Relaxed surfaces of PmB4 (P4/mbm)

Miller indices refer to the conventional cell with roughly a = 7.2 Å, c = 4.1 Å. A slab's termination, or an adsorbate's site, needn't be the most stable one. Unless it was free, the lattice is the bulk crystal's, which may come from another functional.

A (221) slab with N added as an adsorbate (B128NPm32), relaxed in r2SCAN with the first 98 atoms held:
161
Lattice="10.9124 0 0 1.39 18.027 0 0 0 24.1355" pbc="T T F"
B 7.901 0.443 6.735
B 7.2 1.778 6.739
Pm 11.392 8.897 7.057
Pm 6.594 17.898 7.056
B 2.391 0.116 7.247
B 3.062 1.611 7.232
B 0.684 6.151 7.221
B 9.984 6.436 7.248
B 8.563 9.117 7.246
B 9.227 10.614 7.211
B 6.819 15.138 7.22
B 5.206 15.436 7.245
B 7.634 10.461 7.547
B 5.792 13.913 7.545
B 1.469 1.455 7.562
Pm 7.831 4.894 7.632
B 10.573 4.919 7.56
B 5.037 5.561 7.611
Pm 6.063 8.198 7.639
Pm 3.05 13.896 7.631
B 11.177 14.531 7.603
Pm 12.218 17.238 7.621
B 6.108 2.545 7.68
B 3.15 8.2 7.743
B 1.402 11.486 7.735
B 9.304 17.133 7.671
B 8.822 7.54 7.84
B 4.036 16.545 7.823
B 4.38 2.369 7.906
B 2.057 6.827 7.88
B 10.562 11.362 7.878
B 8.187 15.804 7.897
B 3.78 6.556 8.036
B 11.311 12.937 8.025
B 5.132 3.971 8.06
Pm 2.242 4.081 8.129
Pm 8.4 13.07 8.113
B 9.932 15.52 8.051
B 6.399 11.025 8.609
B 5.575 12.58 8.611
B 0.285 2.044 8.661
B 10.379 3.606 8.658
Pm 3.57 10.53 9.08
Pm 8.387 1.553 9.159
B 5.462 1.692 9.199
B 2.092 8.079 9.205
B 11.621 10.689 9.201
B 10.002 16.814 9.245
B 8.242 17.081 9.195
B 6.234 3.297 9.256
B 3.847 7.797 9.275
B 1.466 12.298 9.264
B 7.978 7.099 9.415
B 3.203 16.102 9.388
B 4.479 3.141 9.55
B 10.622 12.13 9.54
B 8.879 15.45 9.54
B 2.727 6.444 9.55
Pm 2.959 0.778 9.843
Pm 10.832 6.529 9.839
Pm 9.126 9.773 9.835
Pm 6.081 15.531 9.837
B 10.967 0.816 9.899
B 9.233 4.102 9.899
B 6.187 9.82 9.883
B 4.459 13.089 9.882
B 5.719 0.14 9.992
B 0.954 9.149 10.004
B 7.478 3.955 10.17
B 8.215 5.569 10.239
B 6.842 8.153 10.235
B 5.094 8.453 10.177
B 2.714 12.954 10.164
B 3.452 14.569 10.223
B 2.084 17.173 10.225
B 11.248 17.475 10.156
Pm 5.315 5.692 10.37
Pm 11.459 14.698 10.351
B 3.362 3.623 10.827
B 2.518 5.226 10.829
B 9.489 12.645 10.806
B 8.645 14.248 10.808
Pm 0.548 3.173 11.284
Pm 6.692 12.179 11.265
B 9.923 0.698 11.411
B 8.555 3.302 11.412
B 5.165 9.718 11.4
B 3.792 12.302 11.397
B 0.759 0.396 11.479
B 9.293 4.917 11.472
B 6.913 9.418 11.459
B 4.529 13.916 11.466
B 11.053 8.722 11.632
B 6.288 17.73 11.643
B 2.774 13.769 11.737
B 11.952 17.055 11.736
B 7.548 4.782 11.754
B 5.82 8.051 11.753
Pm 5.936 2.338 11.786
Pm 2.885 8.106 11.796
Pm 1.173 11.338 11.794
Pm 9.043 17.091 11.786
B 3.118 2.436 12.099
B 1.388 5.719 12.1
B 9.281 11.424 12.083
B 7.523 14.73 12.085
B 8.787 1.76 12.234
B 4.026 10.771 12.221
B 3.763 0.8 12.443
B 2.002 1.069 12.399
B 10.551 5.568 12.371
B 11.302 7.176 12.436
B 9.915 9.786 12.433
B 8.16 10.072 12.359
B 5.769 14.576 12.378
B 6.539 16.18 12.437
Pm 3.614 16.317 12.479
Pm 8.441 7.341 12.565
B 6.424 5.295 13.018
B 5.605 6.845 13.023
B 1.629 14.266 12.978
B 11.716 15.815 12.97
Pm 3.667 4.829 13.526
Pm 9.756 13.786 13.503
B 2.112 2.363 13.572
B 0.711 4.953 13.588
B 8.228 11.314 13.598
B 6.871 13.899 13.572
B 3.821 2.077 13.743
B 7.621 15.498 13.728
B 7.934 1.302 13.769
B 1.447 6.502 13.767
B 3.185 10.334 13.799
B 9.95 11.045 13.751
B 10.608 6.389 13.893
B 8.859 9.67 13.895
B 2.719 0.745 13.961
Pm 5.946 9.676 13.996
B 6.972 12.311 14.021
Pm 4.175 12.976 14.002
B 5.894 15.327 13.954
Pm 10.704 0.654 14.145
B 6.23 3.955 14.079
Pm 9.014 3.965 14.14
B 4.372 7.421 14.082
B 1.435 12.953 14.074
B 10.53 16.41 14.061
B 0.829 3.332 14.249
B 6.798 2.425 14.37
B 5.192 2.739 14.407
B 2.778 7.26 14.423
B 3.443 8.756 14.384
B 2.023 11.439 14.385
B 11.322 11.722 14.407
B 8.94 16.253 14.395
B 9.603 17.748 14.371
Pm 11.528 8.989 14.589
Pm 6.805 17.994 14.585
B 4.803 16.098 14.894
B 4.108 17.436 14.897
N 10.731 2.747 15.035

A (221) slab with N added as an adsorbate (B128NPm32), relaxed in r2SCAN with the first 98 atoms held:
161
Lattice="10.9124 0 0 1.39 18.027 0 0 0 24.1355" pbc="T T F"
B 7.901 0.443 6.735
B 7.2 1.778 6.739
Pm 11.392 8.897 7.057
Pm 6.594 17.898 7.056
B 2.391 0.116 7.247
B 3.062 1.611 7.232
B 0.684 6.151 7.221
B 9.984 6.436 7.248
B 8.563 9.117 7.246
B 9.227 10.614 7.211
B 6.819 15.138 7.22
B 5.206 15.436 7.245
B 7.634 10.461 7.547
B 5.792 13.913 7.545
B 1.469 1.455 7.562
Pm 7.831 4.894 7.632
B 10.573 4.919 7.56
B 5.037 5.561 7.611
Pm 6.063 8.198 7.639
Pm 3.05 13.896 7.631
B 11.177 14.531 7.603
Pm 12.218 17.238 7.621
B 6.108 2.545 7.68
B 3.15 8.2 7.743
B 1.402 11.486 7.735
B 9.304 17.133 7.671
B 8.822 7.54 7.84
B 4.036 16.545 7.823
B 4.38 2.369 7.906
B 2.057 6.827 7.88
B 10.562 11.362 7.878
B 8.187 15.804 7.897
B 3.78 6.556 8.036
B 11.311 12.937 8.025
B 5.132 3.971 8.06
Pm 2.242 4.081 8.129
Pm 8.4 13.07 8.113
B 9.932 15.52 8.051
B 6.399 11.025 8.609
B 5.575 12.58 8.611
B 0.285 2.044 8.661
B 10.379 3.606 8.658
Pm 3.57 10.53 9.08
Pm 8.387 1.553 9.159
B 5.462 1.692 9.199
B 2.092 8.079 9.205
B 11.621 10.689 9.201
B 10.002 16.814 9.245
B 8.242 17.081 9.195
B 6.234 3.297 9.256
B 3.847 7.797 9.275
B 1.466 12.298 9.264
B 7.978 7.099 9.415
B 3.203 16.102 9.388
B 4.479 3.141 9.55
B 10.622 12.13 9.54
B 8.879 15.45 9.54
B 2.727 6.444 9.55
Pm 2.959 0.778 9.843
Pm 10.832 6.529 9.839
Pm 9.126 9.773 9.835
Pm 6.081 15.531 9.837
B 10.967 0.816 9.899
B 9.233 4.102 9.899
B 6.187 9.82 9.883
B 4.459 13.089 9.882
B 5.719 0.14 9.992
B 0.954 9.149 10.004
B 7.478 3.955 10.17
B 8.215 5.569 10.239
B 6.842 8.153 10.235
B 5.094 8.453 10.177
B 2.714 12.954 10.164
B 3.452 14.569 10.223
B 2.084 17.173 10.225
B 11.248 17.475 10.156
Pm 5.315 5.692 10.37
Pm 11.459 14.698 10.351
B 3.362 3.623 10.827
B 2.518 5.226 10.829
B 9.489 12.645 10.806
B 8.645 14.248 10.808
Pm 0.548 3.173 11.284
Pm 6.692 12.179 11.265
B 9.923 0.698 11.411
B 8.555 3.302 11.412
B 5.165 9.718 11.4
B 3.792 12.302 11.397
B 0.759 0.396 11.479
B 9.293 4.917 11.472
B 6.913 9.418 11.459
B 4.529 13.916 11.466
B 11.053 8.722 11.632
B 6.288 17.73 11.643
B 2.774 13.769 11.737
B 11.952 17.055 11.736
B 7.548 4.782 11.754
B 5.82 8.051 11.753
Pm 5.921 2.344 11.796
Pm 2.882 8.095 11.798
Pm 1.169 11.336 11.795
Pm 9.035 17.089 11.795
B 3.137 2.433 12.071
B 1.38 5.745 12.093
B 9.284 11.423 12.086
B 7.529 14.744 12.101
B 8.804 1.772 12.249
B 4.024 10.762 12.212
B 3.763 0.797 12.436
B 2.003 1.071 12.382
B 10.54 5.574 12.369
B 11.295 7.187 12.434
B 9.918 9.788 12.428
B 8.162 10.07 12.357
B 5.791 14.544 12.357
B 6.503 16.181 12.476
Pm 8.438 7.34 12.551
Pm 3.639 16.323 12.602
B 6.437 5.296 13.025
B 5.606 6.847 13.027
B 1.62 14.263 12.98
B 11.717 15.827 12.988
B 2.079 2.396 13.533
Pm 3.599 4.806 13.512
Pm 9.774 13.789 13.512
B 6.901 13.862 13.537
B 0.69 4.946 13.614
B 8.232 11.302 13.601
B 3.814 2.104 13.716
B 7.944 1.319 13.806
B 1.442 6.511 13.759
B 3.169 10.315 13.779
B 9.95 11.037 13.756
B 7.608 15.481 13.771
B 10.6 6.391 13.896
B 8.862 9.661 13.887
B 5.899 15.206 13.941
B 2.698 0.797 13.969
B 0.841 3.359 14.028
Pm 8.952 3.975 14.003
Pm 5.945 9.664 13.997
B 6.972 12.281 14.023
Pm 4.178 12.951 14.017
Pm 10.739 0.622 14.058
B 6.213 3.966 14.087
B 4.368 7.405 14.086
B 1.425 12.944 14.075
B 10.512 16.414 14.07
B 6.782 2.431 14.39
B 5.175 2.758 14.414
B 2.777 7.252 14.43
B 3.437 8.748 14.386
B 2.015 11.423 14.384
B 11.317 11.718 14.424
B 8.924 16.258 14.428
B 9.59 17.756 14.386
Pm 5.392 0.039 14.589
Pm 11.542 8.979 14.582
N 4.774 15.187 14.881
B 3.717 17.752 15.082
B 4.275 16.357 15.311

A (221) slab with N added as an adsorbate (B128NPm32), relaxed in r2SCAN with the first 98 atoms held:
161
Lattice="10.9124 0 0 1.39 18.027 0 0 0 24.1355" pbc="T T F"
B 7.901 0.443 6.735
B 7.2 1.778 6.739
Pm 11.392 8.897 7.057
Pm 6.594 17.898 7.056
B 2.391 0.116 7.247
B 3.062 1.611 7.232
B 0.684 6.151 7.221
B 9.984 6.436 7.248
B 8.563 9.117 7.246
B 9.227 10.614 7.211
B 6.819 15.138 7.22
B 5.206 15.436 7.245
B 7.634 10.461 7.547
B 5.792 13.913 7.545
B 1.469 1.455 7.562
Pm 7.831 4.894 7.632
B 10.573 4.919 7.56
B 5.037 5.561 7.611
Pm 6.063 8.198 7.639
Pm 3.05 13.896 7.631
B 11.177 14.531 7.603
Pm 12.218 17.238 7.621
B 6.108 2.545 7.68
B 3.15 8.2 7.743
B 1.402 11.486 7.735
B 9.304 17.133 7.671
B 8.822 7.54 7.84
B 4.036 16.545 7.823
B 4.38 2.369 7.906
B 2.057 6.827 7.88
B 10.562 11.362 7.878
B 8.187 15.804 7.897
B 3.78 6.556 8.036
B 11.311 12.937 8.025
B 5.132 3.971 8.06
Pm 2.242 4.081 8.129
Pm 8.4 13.07 8.113
B 9.932 15.52 8.051
B 6.399 11.025 8.609
B 5.575 12.58 8.611
B 0.285 2.044 8.661
B 10.379 3.606 8.658
Pm 3.57 10.53 9.08
Pm 8.387 1.553 9.159
B 5.462 1.692 9.199
B 2.092 8.079 9.205
B 11.621 10.689 9.201
B 10.002 16.814 9.245
B 8.242 17.081 9.195
B 6.234 3.297 9.256
B 3.847 7.797 9.275
B 1.466 12.298 9.264
B 7.978 7.099 9.415
B 3.203 16.102 9.388
B 4.479 3.141 9.55
B 10.622 12.13 9.54
B 8.879 15.45 9.54
B 2.727 6.444 9.55
Pm 2.959 0.778 9.843
Pm 10.832 6.529 9.839
Pm 9.126 9.773 9.835
Pm 6.081 15.531 9.837
B 10.967 0.816 9.899
B 9.233 4.102 9.899
B 6.187 9.82 9.883
B 4.459 13.089 9.882
B 5.719 0.14 9.992
B 0.954 9.149 10.004
B 7.478 3.955 10.17
B 8.215 5.569 10.239
B 6.842 8.153 10.235
B 5.094 8.453 10.177
B 2.714 12.954 10.164
B 3.452 14.569 10.223
B 2.084 17.173 10.225
B 11.248 17.475 10.156
Pm 5.315 5.692 10.37
Pm 11.459 14.698 10.351
B 3.362 3.623 10.827
B 2.518 5.226 10.829
B 9.489 12.645 10.806
B 8.645 14.248 10.808
Pm 0.548 3.173 11.284
Pm 6.692 12.179 11.265
B 9.923 0.698 11.411
B 8.555 3.302 11.412
B 5.165 9.718 11.4
B 3.792 12.302 11.397
B 0.759 0.396 11.479
B 9.293 4.917 11.472
B 6.913 9.418 11.459
B 4.529 13.916 11.466
B 11.053 8.722 11.632
B 6.288 17.73 11.643
B 2.774 13.769 11.737
B 11.952 17.055 11.736
B 7.548 4.782 11.754
B 5.82 8.051 11.753
Pm 5.923 2.339 11.802
Pm 2.883 8.101 11.801
Pm 1.173 11.337 11.795
Pm 9.043 17.091 11.795
B 3.127 2.422 12.103
B 1.383 5.741 12.094
B 9.282 11.426 12.084
B 7.527 14.73 12.095
B 8.804 1.772 12.244
B 4.028 10.771 12.217
B 2.001 1.067 12.384
B 10.543 5.574 12.368
B 11.299 7.183 12.434
B 9.915 9.791 12.429
B 8.16 10.074 12.359
B 5.776 14.564 12.375
B 3.763 0.775 12.466
B 6.528 16.186 12.462
Pm 3.631 16.322 12.466
Pm 8.438 7.343 12.554
B 6.432 5.296 13.02
B 5.605 6.847 13.025
B 1.655 14.275 13.003
B 11.746 15.837 12.997
Pm 3.609 4.813 13.52
Pm 9.77 13.785 13.502
B 2.074 2.364 13.59
B 0.697 4.93 13.604
B 8.227 11.314 13.597
B 6.885 13.892 13.583
B 3.817 2.08 13.749
B 7.632 15.492 13.745
B 7.969 1.329 13.812
B 1.444 6.506 13.76
B 3.179 10.322 13.789
B 9.949 11.045 13.753
B 2.675 0.763 13.943
B 10.605 6.383 13.899
B 8.86 9.668 13.891
B 5.899 15.285 13.935
Pm 10.672 0.661 13.995
B 0.806 3.334 14.034
Pm 8.972 3.985 14.011
Pm 5.945 9.67 13.998
B 6.965 12.298 14.027
Pm 4.169 12.928 13.982
B 6.22 3.965 14.082
B 4.37 7.406 14.09
B 1.436 12.948 14.083
B 10.542 16.418 14.074
B 6.805 2.446 14.391
B 5.192 2.742 14.423
B 2.779 7.253 14.43
B 3.439 8.751 14.387
B 2.017 11.424 14.385
B 11.32 11.721 14.418
B 8.95 16.258 14.413
B 9.618 17.755 14.387
Pm 11.522 8.97 14.577
Pm 5.518 0.036 14.661
B 4.868 16.063 14.963
B 4.116 17.495 14.963
N 5.05 17.069 15.951
